Relaxed structures from a DFT study of these cases:
- bis(ethylcyclopentadienyl)ruthenium adsorbed on a full inhibitor layer of (dimethylamino)trimethylsilane (bound by SiMe3(NMe2) + H* → SiC3H9* + C2H7N; 2.8 per nm²) on Cu2O(100) with 5.6 bridging OH per nm² (a model of copper's native oxide)
- the reaction Ru(EtCp)2 → C14H17Ru* + H* (by C-H scission, and then H2O leaves to the gas; Ru(EtCp)2 = bis(ethylcyclopentadienyl)ruthenium) at a full inhibitor layer of (dimethylamino)trimethylsilane (bound by SiMe3(NMe2) + H* → SiC3H9* + C2H7N; 2.8 per nm²) on Cu2O(100) with 5.6 bridging OH per nm² (a model of copper's native oxide)
- the reaction O-[C3H9Si]* + Ru(EtCp)2 → O-Ru(EtCp)* + [C3H9Si]EtCp (Ru(EtCp)2 = bis(ethylcyclopentadienyl)ruthenium) at a full inhibitor layer of (dimethylamino)trimethylsilane (bound by SiMe3(NMe2) + H* → SiC3H9* + C2H7N; 2.8 per nm²) on Cu2O(100) with 5.6 bridging OH per nm² (a model of copper's native oxide)
- bis(ethylcyclopentadienyl)ruthenium adsorbed on a full inhibitor layer of (dimethylamino)trimethylsilane (bound by SiMe3(NMe2) + H* → SiC3H9* + C2H7N; 2.8 per nm²), less one molecule per cell, on Cu2O(100) with 5.6 bridging OH per nm² (a model of copper's native oxide)
- the reaction Ru(EtCp)2 → C14H17Ru* + H* (by C-H scission, and then H2O leaves to the gas; Ru(EtCp)2 = bis(ethylcyclopentadienyl)ruthenium) at a full inhibitor layer of (dimethylamino)trimethylsilane (bound by SiMe3(NMe2) + H* → SiC3H9* + C2H7N; 2.8 per nm²), less one molecule per cell, on Cu2O(100) with 5.6 bridging OH per nm² (a model of copper's native oxide)
- the reaction O-[C3H9Si]* + Ru(EtCp)2 → O-Ru(EtCp)* + [C3H9Si]EtCp (Ru(EtCp)2 = bis(ethylcyclopentadienyl)ruthenium) at a full inhibitor layer of (dimethylamino)trimethylsilane (bound by SiMe3(NMe2) + H* → SiC3H9* + C2H7N; 2.8 per nm²), less one molecule per cell, on Cu2O(100) with 5.6 bridging OH per nm² (a model of copper's native oxide)

They can include metastable forms and reference structures, such as a clean host or a free molecule. Learned potentials proposed many of the starting structures, and made any amorphous part.

A slab (C12Cu64H48O40Si4), relaxed in r2SCAN+rVV10 with the first 56 atoms held:
168
Lattice="11.9648 0 0 0 11.9648 0 0 0 25" pbc="T T F"
H 2.984 0.804 6.008
H 8.967 0.816 6.012
H 5.975 3.802 6.002
H 11.955 3.81 6.005
H 2.991 6.791 6.003
H 8.97 6.787 6
H 5.982 9.79 6.003
H 11.963 9.783 6.015
O 5.976 2.989 6.521
O 11.957 2.994 6.521
O 2.989 5.976 6.522
O 8.971 5.975 6.521
O 5.98 8.975 6.521
O 11.962 8.967 6.53
O 2.984 11.954 6.526
O 8.966 11.963 6.525
Cu 1.565 0.014 7.71
Cu 4.402 0.014 7.711
Cu 7.549 0.019 7.712
Cu 10.384 0.017 7.71
Cu 1.411 3.013 7.706
Cu 4.558 3.011 7.706
Cu 7.394 3.013 7.707
Cu 10.54 3.014 7.707
Cu 1.57 6.001 7.707
Cu 4.406 5.999 7.708
Cu 7.552 5.999 7.706
Cu 10.388 6.001 7.708
Cu 1.416 8.988 7.714
Cu 4.563 8.997 7.707
Cu 7.397 8.995 7.708
Cu 10.542 8.988 7.713
O 5.975 0.001 8.656
O 2.984 2.989 8.651
O 8.967 2.991 8.653
O 5.98 5.982 8.652
O 11.962 5.983 8.652
O 2.992 8.972 8.655
O 8.968 8.971 8.656
O 11.957 11.963 8.655
Cu 2.983 1.487 9.713
Cu 5.978 1.505 9.71
Cu 8.969 1.488 9.714
Cu 11.959 1.503 9.708
Cu 2.985 4.491 9.708
Cu 5.98 4.481 9.716
Cu 8.97 4.493 9.71
Cu 11.96 4.482 9.714
Cu 2.989 7.469 9.715
Cu 5.978 7.486 9.708
Cu 8.969 7.469 9.718
Cu 11.961 7.485 9.71
Cu 2.986 10.476 9.71
Cu 5.977 10.463 9.717
Cu 8.969 10.476 9.71
Cu 11.958 10.46 9.715
O 5.892 2.991 10.786
O 11.885 2.989 10.785
O 2.979 5.977 10.788
O 8.967 5.978 10.791
O 0.061 8.97 10.788
O 6.035 8.971 10.789
O 3.002 11.962 10.792
O 8.993 11.962 10.792
Cu 4.386 2.987 11.84
Cu 10.371 2.973 11.833
Cu 1.57 8.977 11.839
Cu 7.546 8.969 11.834
Cu 1.524 0.013 11.887
Cu 7.507 0.002 11.878
Cu 1.389 2.974 11.878
Cu 7.369 2.979 11.863
Cu 1.488 5.95 11.864
Cu 4.465 6.001 11.873
Cu 7.476 5.973 11.87
Cu 10.461 5.975 11.866
Cu 4.561 8.97 11.876
Cu 10.548 8.964 11.871
Cu 4.5 11.948 11.867
Cu 10.491 11.95 11.867
O 0.021 0.006 12.945
O 2.894 2.972 12.918
O 8.869 2.958 12.903
O 11.959 5.938 12.937
O 5.972 6.001 12.932
O 3.06 8.978 12.921
O 9.04 8.964 12.907
O 6.003 11.96 12.941
Cu 5.806 4.414 13.84
Cu 11.723 4.356 13.849
Cu 8.92 4.543 13.831
Cu 2.92 4.561 13.838
Cu 9 7.383 13.842
Cu 0.204 10.375 13.84
Cu 9.061 10.544 13.844
Cu 3.027 1.397 13.853
Cu 8.972 1.396 13.864
Cu 5.84 1.564 13.888
Cu 11.73 1.556 13.898
Cu 2.978 7.402 13.859
Cu 0.177 7.504 13.877
Cu 6.182 7.549 13.897
Cu 6.194 10.383 13.87
Cu 3.099 10.549 13.872
O 5.574 3.002 15.011
O 11.398 2.97 15.034
O 2.844 5.976 15.027
O 8.938 5.96 15.025
O 0.455 8.944 14.984
O 6.462 8.97 15.035
O 9.167 11.949 15.044
O 3.139 0 15.066
H 4.007 0.059 15.489
H 9.768 5.92 15.518
H 3.613 5.938 15.611
H 8.428 11.898 15.663
H 2.175 3.473 16.232
H 9.738 9.427 16.246
H 8.034 4.123 16.542
H 1.85 1.769 16.572
H 8.13 2.364 16.611
Si 5.783 3.15 16.645
H 11.7 5.562 16.585
Si 0.187 9.083 16.615
H 3.936 9.943 16.589
H 0.103 11.548 16.567
H 6.777 11.467 16.614
Si 11.742 3.076 16.652
H 5.322 5.584 16.65
H 3.949 8.19 16.68
Si 6.262 9.05 16.675
H 7.388 6.835 16.784
H 10.038 7.779 16.797
C 1.601 2.792 16.87
H 1.541 7.013 16.904
C 10.334 8.822 16.936
H 1.738 10.989 16.897
H 10.364 1.035 16.975
C 7.603 3.234 17.013
C 4.44 9.092 17.057
C 0.685 10.803 17.115
H 5.402 0.754 17.213
H 3.875 4.66 17.152
C 4.962 4.725 17.226
C 11.263 4.789 17.226
H 10.176 4.904 17.25
H 3.905 1.689 17.307
C 7.066 10.635 17.265
H 8.154 10.551 17.267
C 4.976 1.711 17.511
C 7.064 7.584 17.513
C 10.78 1.804 17.63
C 1.176 7.807 17.561
H 1.924 2.934 17.905
H 2.042 8.264 18.04
H 10.068 9.105 17.959
H 7.803 3.284 18.087
H 7.95 7.891 18.07
H 4.257 9.144 18.134
H 9.953 2.265 18.172
H 11.627 4.975 18.24
H 6.377 7.106 18.213
H 0.516 10.968 18.183
H 5.207 4.924 18.273
H 0.565 7.347 18.339
H 6.751 10.897 18.279
H 11.427 1.309 18.356
H 5.106 1.793 18.594

A slab (C12Cu64H48O40Si4), relaxed in r2SCAN+rVV10 with the first 56 atoms held:
168
Lattice="11.9648 0 0 0 11.9648 0 0 0 25" pbc="T T F"
H 2.984 0.804 6.008
H 8.967 0.816 6.012
H 5.975 3.802 6.002
H 11.955 3.81 6.005
H 2.991 6.791 6.003
H 8.97 6.787 6
H 5.982 9.79 6.003
H 11.963 9.783 6.015
O 5.976 2.989 6.521
O 11.957 2.994 6.521
O 2.989 5.976 6.522
O 8.971 5.975 6.521
O 5.98 8.975 6.521
O 11.962 8.967 6.53
O 2.984 11.954 6.526
O 8.966 11.963 6.525
Cu 1.565 0.014 7.71
Cu 4.402 0.014 7.711
Cu 7.549 0.019 7.712
Cu 10.384 0.017 7.71
Cu 1.411 3.013 7.706
Cu 4.558 3.011 7.706
Cu 7.394 3.013 7.707
Cu 10.54 3.014 7.707
Cu 1.57 6.001 7.707
Cu 4.406 5.999 7.708
Cu 7.552 5.999 7.706
Cu 10.388 6.001 7.708
Cu 1.416 8.988 7.714
Cu 4.563 8.997 7.707
Cu 7.397 8.995 7.708
Cu 10.542 8.988 7.713
O 5.975 0.001 8.656
O 2.984 2.989 8.651
O 8.967 2.991 8.653
O 5.98 5.982 8.652
O 11.962 5.983 8.652
O 2.992 8.972 8.655
O 8.968 8.971 8.656
O 11.957 11.963 8.655
Cu 2.983 1.487 9.713
Cu 5.978 1.505 9.71
Cu 8.969 1.488 9.714
Cu 11.959 1.503 9.708
Cu 2.985 4.491 9.708
Cu 5.98 4.481 9.716
Cu 8.97 4.493 9.71
Cu 11.96 4.482 9.714
Cu 2.989 7.469 9.715
Cu 5.978 7.486 9.708
Cu 8.969 7.469 9.718
Cu 11.961 7.485 9.71
Cu 2.986 10.476 9.71
Cu 5.977 10.463 9.717
Cu 8.969 10.476 9.71
Cu 11.958 10.46 9.715
O 6.054 2.995 10.792
O 11.93 2.99 10.793
O 3.003 5.976 10.793
O 8.894 5.976 10.789
O 6.095 8.971 10.791
O 11.943 8.967 10.801
O 2.908 11.962 10.771
O 8.996 11.961 10.789
Cu 7.456 0.025 11.798
Cu 4.433 0.053 11.776
Cu 1.477 3.009 11.837
Cu 4.548 3.026 11.844
Cu 1.477 5.955 11.832
Cu 10.402 5.963 11.838
Cu 1.527 8.93 11.796
Cu 10.533 11.954 11.803
Cu 7.548 2.939 11.875
Cu 10.466 2.917 11.909
Cu 4.477 5.988 11.903
Cu 7.419 5.987 11.898
Cu 4.598 8.935 11.852
Cu 7.584 9.039 11.897
Cu 10.475 9.025 11.929
Cu 1.449 11.95 11.879
O 5.926 0.059 12.821
O 3.051 8.895 12.838
O 3.011 3.039 12.851
O 11.917 5.94 12.876
O 8.996 2.832 13.013
O 5.946 6.054 13.013
O 9.024 9.125 13.028
O 11.953 11.904 12.986
Cu 5.768 10.387 13.711
Cu 3.089 10.503 13.742
Cu 9.07 1.145 13.783
Cu 3.008 1.461 13.778
Cu 6.154 1.606 13.781
Cu 11.954 4.371 13.84
Cu 8.985 4.484 13.83
Cu 2.904 4.573 13.845
Cu 2.92 7.344 13.819
Cu 9.015 7.471 13.794
Cu 6.224 7.719 13.798
Cu 0.325 10.299 13.822
Cu 0.05 1.537 13.904
Cu 6.191 4.455 13.889
Cu 0.159 7.483 13.85
H 10.078 11.096 14.342
Cu 7.984 10.226 14.694
O 9.313 11.537 14.746
O 8.974 5.99 14.913
O 3.05 11.961 14.896
O 6.426 2.985 14.976
O 0.493 8.882 14.997
O 0.041 2.98 15.054
O 2.894 5.964 15.06
O 6.411 9.146 15.065
H 3.858 0.02 15.423
H 9.785 5.989 15.436
H 2.06 5.981 15.546
H 4.8 6.641 16.135
H 3.55 9.584 16.179
H 9.245 2.228 16.323
H 3.664 2.606 16.318
H 5.872 0.346 16.362
H 6.54 6.476 16.442
H 11.593 5.447 16.512
H 9.82 9.344 16.517
H 10.255 0.822 16.613
Si 6.115 2.805 16.591
Si 11.564 2.962 16.649
Si 5.881 8.829 16.637
Si 0.292 9.024 16.636
H 0.022 11.461 16.581
H 4.119 4.264 16.708
H 7.506 0.765 16.834
C 5.629 6.994 16.755
H 1.717 11.055 16.797
C 10.091 1.859 16.912
C 4.335 3.215 16.932
H 7.722 4.655 16.923
H 10.182 7.654 16.895
C 6.455 1.014 17.005
C 4.292 9.742 16.966
C 11.088 4.709 17.146
H 10.009 4.86 17.064
H 2.394 7.737 17.056
C 10.485 8.686 17.089
C 0.705 10.778 17.096
H 4.453 10.815 17.083
H 1.518 1.523 17.281
H 0.969 6.795 17.51
C 1.404 7.796 17.509
C 7.24 3.928 17.582
H 7.557 10.372 17.64
C 1.034 2.41 17.695
H 1.785 3.198 17.768
H 5.417 6.701 17.789
H 7.994 8.682 17.909
H 3.858 9.385 17.904
C 7.159 9.381 17.867
H 6.213 0.778 18.045
H 9.795 1.866 17.966
H 4.084 3.031 17.98
H 8.025 3.366 18.087
H 11.364 4.926 18.181
H 10.312 8.887 18.15
H 0.598 10.955 18.169
H 6.683 4.485 18.339
H 1.535 8.083 18.556
H 0.698 2.169 18.707
H 6.705 9.423 18.862

A slab (C26Cu64H66O40RuSi4), relaxed in r2SCAN+rVV10 with the first 56 atoms held:
201
Lattice="11.9648 0 0 0 11.9648 0 0 0 32.5" pbc="T T F"
H 2.984 0.804 6.008
H 8.967 0.816 6.012
H 5.975 3.802 6.002
H 11.955 3.81 6.005
H 2.991 6.791 6.003
H 8.97 6.787 6
H 5.982 9.79 6.003
H 11.963 9.783 6.015
O 5.976 2.989 6.521
O 11.957 2.994 6.521
O 2.989 5.976 6.522
O 8.971 5.975 6.521
O 5.98 8.975 6.521
O 11.962 8.967 6.53
O 2.984 11.954 6.526
O 8.966 11.963 6.525
Cu 1.565 0.014 7.71
Cu 4.402 0.014 7.711
Cu 7.549 0.019 7.711
Cu 10.384 0.017 7.71
Cu 1.411 3.013 7.706
Cu 4.558 3.011 7.706
Cu 7.394 3.013 7.707
Cu 10.54 3.014 7.707
Cu 1.57 6.001 7.707
Cu 4.406 5.999 7.708
Cu 7.552 5.999 7.706
Cu 10.388 6.001 7.708
Cu 1.416 8.988 7.714
Cu 4.563 8.997 7.707
Cu 7.397 8.995 7.708
Cu 10.542 8.988 7.713
O 5.975 0.001 8.656
O 2.984 2.989 8.651
O 8.967 2.991 8.653
O 5.98 5.982 8.652
O 11.962 5.983 8.652
O 2.992 8.972 8.655
O 8.968 8.971 8.656
O 11.957 11.963 8.655
Cu 2.983 1.487 9.713
Cu 5.978 1.505 9.71
Cu 8.969 1.488 9.714
Cu 11.959 1.503 9.708
Cu 2.985 4.491 9.708
Cu 5.98 4.481 9.716
Cu 8.97 4.493 9.71
Cu 11.96 4.482 9.714
Cu 2.989 7.469 9.715
Cu 5.978 7.486 9.708
Cu 8.969 7.469 9.718
Cu 11.961 7.485 9.71
Cu 2.986 10.476 9.71
Cu 5.977 10.463 9.717
Cu 8.969 10.476 9.71
Cu 11.958 10.46 9.715
O 8.963 0.002 10.789
O 6.105 2.996 10.782
O 11.891 2.988 10.786
O 3 5.974 10.789
O 8.764 5.98 10.778
O 6.123 8.972 10.798
O 11.944 8.964 10.796
O 3.022 11.96 10.79
Cu 1.378 5.909 11.695
Cu 10.544 11.942 11.747
Cu 1.483 2.876 11.766
Cu 4.577 2.912 11.778
Cu 10.282 5.925 11.8
Cu 1.546 8.996 11.781
Cu 7.428 11.954 11.816
Cu 7.539 2.926 11.929
Cu 10.449 2.933 11.943
Cu 4.46 6.094 11.927
Cu 7.311 6.098 11.917
Cu 4.64 8.991 11.871
Cu 7.562 9.144 11.95
Cu 10.485 9.087 11.929
Cu 1.515 11.893 11.85
Cu 4.516 11.903 11.871
O 3.043 2.778 12.754
O 11.824 5.846 12.764
O 3.083 9.001 12.828
O 0.009 11.83 12.906
O 9.037 9.346 13.029
O 5.996 11.852 12.98
O 8.981 2.883 13.07
O 5.89 6.276 13.089
Cu 2.79 4.396 13.567
Cu 2.705 7.363 13.569
Cu 0.067 7.481 13.622
Cu 9.026 1.137 13.65
Cu 0.187 1.513 13.734
Cu 8.874 7.646 13.713
Cu 3.009 1.278 13.819
Cu 5.914 1.534 13.807
Cu 0.057 4.299 13.78
Cu 5.914 4.577 13.814
Cu 8.771 4.579 13.772
Cu 0.264 10.259 13.848
Cu 6.286 7.929 13.95
Cu 3.049 10.504 13.882
H 9.105 10.551 13.878
Cu 5.962 10.442 14.166
O 9.214 11.417 14.447
O 2.245 5.854 14.543
O 8.624 6.136 14.778
O 5.826 3.049 14.862
O 0.462 8.77 14.932
O 0.306 2.9 14.98
O 2.992 11.896 15.099
H 8.711 11.298 15.288
H 2.618 5.857 15.43
H 9.25 6.14 15.512
O 6.229 9.185 15.544
H 9.57 8.419 15.626
H 3.826 11.94 15.586
H 4.647 6.569 15.768
H 3.397 7.837 15.801
H 10.883 0.164 15.852
H 9.177 2.934 15.87
H 11.844 5.925 15.995
H 2.876 3.337 16.092
H 10.082 4.403 16.25
H 0.617 0.297 16.327
Si 11.587 2.506 16.443
Si 5.357 3.107 16.449
C 4.189 7.35 16.382
H 5.836 0.646 16.54
C 9.93 3.359 16.541
Si 11.892 8.399 16.452
C 10.074 8.764 16.538
C 11.567 0.647 16.552
H 3.628 4.882 16.554
H 9.904 9.838 16.606
Cu 7.317 10.461 16.552
C 3.652 3.807 16.704
H 7.08 4.868 16.693
C 0.179 6.58 16.82
Si 5.415 8.621 16.919
H 1.224 6.35 17.042
H 4.203 1.054 17.138
C 5.25 1.371 17.119
H 3.69 10.39 17.112
H 3.733 6.89 17.265
C 6.541 4.216 17.387
H 9.582 8.29 17.39
H 7.804 1.64 17.529
H 7.341 7.19 17.546
H 0.96 10.415 17.488
H 11.301 0.314 17.558
H 9.527 3.356 17.552
H 11.557 6.304 17.703
C 0.875 9.357 17.737
H 3.394 3.635 17.753
H 1.883 8.953 17.849
C 4.482 9.993 17.752
C 8.285 11.442 17.815
C 0.618 3.083 17.914
H 0.934 4.124 17.856
H 7.282 3.667 17.969
C 8.343 0.887 18.079
H 5.629 1.306 18.142
H 1.502 2.46 18.063
H 5.986 4.852 18.082
C 6.672 7.873 18.075
H 5.147 10.804 18.051
H 7.272 8.643 18.569
H 0.376 9.28 18.708
H 4.004 9.607 18.659
H 11.951 2.97 18.802
C 9.169 10.862 18.802
H 6.163 7.299 18.857
H 9.381 9.81 18.917
C 9.249 1.158 19.153
H 9.493 2.131 19.553
C 9.781 11.874 19.606
H 4.671 0.038 19.748
Ru 7.634 11.908 19.93
H 11.817 11.552 20.078
C 5.487 11.908 20.446
H 5.797 9.696 20.553
C 10.863 11.646 20.615
C 6.079 10.685 20.881
H 5.908 2.068 21.011
H 8.669 8.872 20.954
C 6.136 1.018 21.119
H 10.695 10.678 21.098
H 11.243 1.735 21.207
C 10.994 0.776 21.666
H 7.251 8.165 21.724
C 7.098 10.992 21.839
C 8.182 8.701 21.916
C 7.126 0.453 21.977
H 10.059 0.902 22.213
H 11.783 0.538 22.379
H 8.819 8.051 22.518
H 7.777 1.003 22.64
C 7.925 10.024 22.626
H 8.876 10.503 22.879
H 7.423 9.828 23.582

A slab (C26Cu64H66O40RuSi4), relaxed in r2SCAN+rVV10 with the first 56 atoms held:
201
Lattice="11.9648 0 0 0 11.9648 0 0 0 32.5" pbc="T T F"
H 2.984 0.804 6.008
H 8.967 0.816 6.012
H 5.975 3.802 6.002
H 11.955 3.81 6.005
H 2.991 6.791 6.003
H 8.97 6.787 6
H 5.982 9.79 6.003
H 11.963 9.783 6.015
O 5.976 2.989 6.521
O 11.957 2.994 6.521
O 2.989 5.976 6.522
O 8.971 5.975 6.521
O 5.98 8.975 6.521
O 11.962 8.967 6.53
O 2.984 11.954 6.526
O 8.966 11.963 6.525
Cu 1.565 0.014 7.71
Cu 4.402 0.014 7.711
Cu 7.549 0.019 7.711
Cu 10.384 0.017 7.71
Cu 1.411 3.013 7.706
Cu 4.558 3.011 7.706
Cu 7.394 3.013 7.707
Cu 10.54 3.014 7.707
Cu 1.57 6.001 7.707
Cu 4.406 5.999 7.708
Cu 7.552 5.999 7.706
Cu 10.388 6.001 7.708
Cu 1.416 8.988 7.714
Cu 4.563 8.997 7.707
Cu 7.397 8.995 7.708
Cu 10.542 8.988 7.713
O 5.975 0.001 8.656
O 2.984 2.989 8.651
O 8.967 2.991 8.653
O 5.98 5.982 8.652
O 11.962 5.983 8.652
O 2.992 8.972 8.655
O 8.968 8.971 8.656
O 11.957 11.963 8.655
Cu 2.983 1.487 9.713
Cu 5.978 1.505 9.71
Cu 8.969 1.488 9.714
Cu 11.959 1.503 9.708
Cu 2.985 4.491 9.708
Cu 5.98 4.481 9.716
Cu 8.97 4.493 9.71
Cu 11.96 4.482 9.714
Cu 2.989 7.469 9.715
Cu 5.978 7.486 9.708
Cu 8.969 7.469 9.718
Cu 11.961 7.485 9.71
Cu 2.986 10.476 9.71
Cu 5.977 10.463 9.717
Cu 8.969 10.476 9.71
Cu 11.958 10.46 9.715
O 8.964 0.002 10.789
O 6.105 2.997 10.782
O 11.875 2.987 10.786
O 3.007 5.974 10.789
O 8.764 5.981 10.781
O 6.131 8.974 10.799
O 11.938 8.963 10.793
O 3.028 11.96 10.789
Cu 1.388 5.885 11.7
Cu 10.545 11.939 11.746
Cu 7.434 0.007 11.821
Cu 1.47 2.885 11.763
Cu 4.566 2.923 11.762
Cu 10.285 5.901 11.798
Cu 1.54 8.984 11.774
Cu 1.518 11.887 11.844
Cu 7.534 2.932 11.938
Cu 10.436 2.936 11.949
Cu 4.466 6.117 11.927
Cu 7.314 6.112 11.924
Cu 4.64 8.988 11.865
Cu 10.481 9.087 11.927
Cu 4.523 11.906 11.87
Cu 7.57 9.152 11.952
O 3.034 2.795 12.743
O 11.828 5.797 12.76
O 3.079 8.982 12.816
O 0.012 11.819 12.9
O 9.042 9.356 13.036
O 6.001 11.878 12.984
O 8.971 2.895 13.084
O 5.894 6.323 13.093
Cu 2.797 4.407 13.573
Cu 2.69 7.348 13.569
Cu 0.041 7.446 13.597
Cu 9.046 1.146 13.655
Cu 0.206 1.493 13.738
Cu 8.891 7.658 13.727
Cu 3.006 1.288 13.8
Cu 5.864 1.564 13.8
Cu 0.087 4.259 13.785
Cu 5.862 4.621 13.81
Cu 8.751 4.588 13.791
Cu 0.248 10.243 13.838
Cu 6.317 7.977 13.948
Cu 3.04 10.493 13.857
H 9.123 10.566 13.892
Cu 6.005 10.483 14.183
O 9.244 11.429 14.458
O 2.265 5.852 14.578
O 5.721 3.087 14.84
O 8.622 6.151 14.789
O 0.408 8.74 14.903
O 0.353 2.868 14.993
O 2.998 11.892 15.065
H 8.749 11.313 15.305
H 2.705 5.862 15.434
H 9.239 6.152 15.531
H 3.838 11.929 15.542
O 6.291 9.242 15.562
H 4.689 6.603 15.737
H 3.462 7.893 15.723
H 9.496 8.521 15.691
H 11.006 0.111 15.85
H 9.199 2.712 15.856
H 11.663 5.893 15.914
H 2.832 3.42 16.165
H 9.972 4.268 16.188
C 4.23 7.399 16.331
Si 11.619 2.467 16.447
Si 5.315 3.135 16.444
Si 11.851 8.356 16.424
H 0.693 0.263 16.471
C 9.917 3.223 16.507
C 11.626 0.612 16.597
H 5.855 0.682 16.556
C 10.062 8.825 16.582
Cu 7.359 10.517 16.605
H 3.609 4.926 16.709
C 0.044 6.519 16.744
H 9.957 9.906 16.673
C 3.628 3.842 16.785
H 6.485 5.236 16.893
H 1.083 6.238 16.929
Si 5.444 8.664 16.91
H 4.186 1.056 17.071
C 5.226 1.395 17.104
H 3.694 10.41 17.074
H 7.567 3.895 17.218
H 3.735 6.956 17.202
C 6.537 4.232 17.324
H 9.529 3.201 17.525
H 7.395 7.278 17.548
H 9.587 8.367 17.452
H 1.047 10.291 17.456
H 11.271 0.303 17.585
H 11.434 6.252 17.638
H 7.729 1.68 17.683
C 0.925 9.233 17.693
C 4.476 10.019 17.73
H 3.39 3.605 17.827
H 0.922 4.153 17.814
H 1.917 8.785 17.758
C 0.591 3.122 17.925
C 8.292 11.49 17.902
H 5.548 1.34 18.147
C 6.68 7.907 18.083
H 5.121 10.837 18.052
C 8.286 0.927 18.216
H 1.459 2.501 18.154
H 6.306 4.309 18.391
H 7.232 8.674 18.634
H 3.979 9.621 18.621
H 0.461 9.159 18.681
H 11.882 3.075 18.787
H 6.165 7.275 18.813
C 9.166 10.91 18.898
H 9.414 9.863 18.987
C 9.143 1.195 19.329
H 0.472 11.387 19.612
H 4.593 0.043 19.801
H 9.337 2.162 19.773
C 9.7 11.916 19.767
Ru 7.554 11.864 20.008
H 0.262 1.093 20.129
C 0.164 0.053 20.446
H 5.676 9.64 20.482
C 5.401 11.859 20.5
H 8.612 8.77 20.899
C 5.971 10.603 20.868
C 10.69 11.713 20.871
C 6.06 0.916 21.242
H 5.852 1.974 21.192
H 10.62 10.678 21.222
H 0.858 11.85 21.272
H 7.142 8.031 21.528
H 10.42 0.383 21.72
C 8.065 8.539 21.814
C 6.984 10.836 21.853
C 7.036 0.285 22.074
H 8.657 7.841 22.406
C 7.777 9.811 22.601
H 7.701 0.784 22.765
H 8.717 10.268 22.926
H 7.234 9.553 23.519
